Relaxed structures: P42/mnm RuO2(110) on Fm-3m Pt(100)

2 cells of RuO2(110) on 5 of Pt(100), with [1-10] along [01-3]; the film is strained by +0.0% and −1.5% in the plane and +0.3% along its normal. The learned potential PET-MAD placed the film on the substrate, for up to three pairs of terminations. DFT then relaxed up to 6 Å on each side of the interface, with the rest of the substrate held and the rest of the film rigid, and the same atoms of each slab alone.

The strained slab of P42/mnm RuO2(110) alone (32 O and 16 Ru atoms), relaxed in r2SCAN+rVV10:
48
Lattice="2.7828 5.5655 0 -5.5655 2.7828 0 0 0 25.6" pbc="T T F"
O -0.156 1.24 6.872
O -2.939 2.631 6.871
Ru -1.547 1.937 7.954
Ru -4.33 3.328 7.953
O -0.685 3.66 8.03
O -3.468 5.052 8.03
O 0.374 5.778 8.031
O -2.409 7.169 8.031
Ru 1.236 4.024 8.169
Ru -1.547 5.415 8.169
O -0.156 1.241 9.261
O -2.939 2.632 9.261
O 1.235 4.022 10.028
O -1.548 5.414 10.028
Ru -0.157 1.24 11.189
Ru -2.939 2.631 11.189
O -1.011 3.009 11.206
O -3.794 4.4 11.206
Ru -0.156 4.718 11.241
Ru -2.939 6.109 11.241
O 0.698 6.427 11.206
O -2.085 7.819 11.206
O 1.235 4.022 12.452
O -1.548 5.414 12.452
O -0.157 1.239 13.151
O -2.939 2.631 13.151
Ru -1.547 1.936 14.371
Ru -4.33 3.328 14.371
O -0.691 3.648 14.388
Ru 1.237 4.023 14.403
O -3.473 5.039 14.388
Ru -1.546 5.415 14.403
O 0.38 5.79 14.389
O -2.402 7.181 14.389
O -0.157 1.242 15.584
O -2.939 2.633 15.584
O 1.238 4.024 16.343
O -1.545 5.416 16.343
Ru -0.151 1.24 17.457
Ru -2.934 2.631 17.457
O -1.013 2.993 17.599
O -3.796 4.384 17.599
Ru -0.157 4.722 17.633
Ru -2.94 6.113 17.633
O 0.711 6.445 17.596
O -2.072 7.836 17.596
O 1.234 4.027 18.735
O -1.549 5.419 18.735
